Relaxed crystal structures

KPbO3 (Pm-3m), relaxed in r2SCAN+rVV10:
{"group": "Pm-3m", "cell": {"a": 4.249}, "sites": [["K", "1b", 0.5, 0.5, 0.5], ["Pb", "1a", 0, 0, 0], ["O", "3d", 0.5, 0, 0]]}

CsPb2F6 (Fm-3m), relaxed in r2SCAN+rVV10:
{"group": "Fm-3m", "cell": {"a": 9.253}, "sites": [["Cs", "4a", 0, 0, 0], ["Pb", "8c", 0.25, 0.25, 0.25], ["F", "24d", 0, 0.25, 0.25]]}

Cs2TlPbF6 (Fm-3m), relaxed in r2SCAN+rVV10:
{"group": "Fm-3m", "cell": {"a": 9.485}, "sites": [["Cs", "8c", 0.25, 0.25, 0.25], ["Pb", "4a", 0, 0, 0], ["Tl", "4b", 0.5, 0.5, 0.5], ["F", "24e", 0.2485, 0, 0]]}

Ba2PbSbO6 (R-3), relaxed in r2SCAN+rVV10:
{"group": "R-3", "cell": {"a": 6.019, "c": 14.648}, "sites": [["Ba", "6c", 0, 0, 0.2504], ["Pb", "3a", 0, 0, 0], ["Sb", "3b", 0, 0, 0.5], ["O", "18f", 0.2128, 0.356, 0.0882]]}

Ba2PbInO6 (Fm-3m), relaxed in r2SCAN+rVV10:
{"group": "Fm-3m", "cell": {"a": 8.468}, "sites": [["Ba", "8c", 0.25, 0.25, 0.25], ["Pb", "4a", 0, 0, 0], ["In", "4b", 0.5, 0.5, 0.5], ["O", "24e", 0.2507, 0, 0]]}

TlBa2PbO6 (C2/m), relaxed in r2SCAN+rVV10:
{"group": "C2/m", "cell": {"a": 10.468, "b": 6.014, "c": 6.118, "beta": 125.69}, "sites": [["Tl", "2a", 0, 0, 0], ["Ba", "4i", 0.2501, 0, 0.7471], ["Pb", "2d", 0, 0.5, 0.5], ["O", "4i", 0.2525, 0, 0.1923], ["O", "8j", 0.0329, 0.2529, 0.2863]]}

TlBa2PbO6 (C2/m), relaxed in r2SCAN:
{"group": "C2/m", "cell": {"a": 10.518, "b": 6.04, "c": 6.135, "beta": 125.64}, "sites": [["Tl", "2a", 0, 0, 0], ["Ba", "4i", 0.2501, 0, 0.7466], ["Pb", "2d", 0, 0.5, 0.5], ["O", "4i", 0.2529, 0, 0.1926], ["O", "8j", 0.0333, 0.2528, 0.2867]]}

Ba2PbHgO6 (C2/m), relaxed in r2SCAN:
{"group": "C2/m", "cell": {"a": 10.345, "b": 6.048, "c": 6.137, "beta": 125.71}, "sites": [["Hg", "2a", 0, 0, 0], ["Ba", "4i", 0.2495, 0, 0.7491], ["Pb", "2d", 0, 0.5, 0.5], ["O", "4i", 0.2423, 0, 0.1883], ["O", "8j", 0.0263, 0.2537, 0.2815]]}

TlBa4Pb2InO12 (R-3), relaxed in r2SCAN+rVV10:
{"group": "R-3", "cell": {"a": 6.038, "c": 29.161}, "sites": [["Tl", "3a", 0, 0, 0], ["In", "3b", 0, 0, 0.5], ["Pb", "6c", 0, 0, 0.2484], ["Ba", "6c", 0, 0, 0.1253], ["Ba", "6c", 0, 0, 0.3756], ["O", "18f", 0.3373, 0.2115, 0.0421], ["O", "18f", 0.3319, 0.2095, 0.5415]]}

LiPb2TeO6 (R-3), relaxed in r2SCAN:
{"group": "R-3", "cell": {"a": 5.709, "c": 13.597}, "sites": [["Pb", "6c", 0, 0, 0.2441], ["Te", "3a", 0, 0, 0], ["Li", "3b", 0, 0, 0.5], ["O", "18f", 0.2262, 0.3055, 0.0829]]}

TlBa2PbO6 (Pmna), relaxed in r2SCAN+rVV10:
{"group": "Pmna", "cell": {"a": 6.006, "b": 8.535, "c": 6.096}, "sites": [["Tl", "2a", 0, 0, 0], ["Pb", "2d", 0, 0.5, 0], ["Ba", "4h", 0, 0.2467, 0.5035], ["O", "4h", 0, 0.2556, 0.0604], ["O", "4g", 0.25, -0.0304, 0.25], ["O", "4g", 0.25, 0.5358, 0.25]]}

PbBO3 (R-3c), relaxed in r2SCAN:
{"group": "R-3c", "cell": {"a": 5.093, "c": 17.116}, "sites": [["Pb", "6b", 0, 0, 0], ["B", "6a", 0, 0, 0.25], ["O", "18e", 0.2708, 0, 0.25]]}

Sr2PbSbO6 (P21/c), relaxed in r2SCAN+rVV10:
{"group": "P2_1/n", "cell": {"a": 5.828, "b": 5.955, "c": 8.292, "beta": 89.9}, "sites": [["Sr", "4e", 0.4889, 0.0446, 0.2505], ["Pb", "2a", 0, 0, 0], ["Sb", "2d", 0, 0, 0.5], ["O", "4e", 0.5899, 0.4688, 0.2314], ["O", "4e", 0.2242, 0.3098, 0.0438], ["O", "4e", 0.187, 0.2738, 0.449]]}
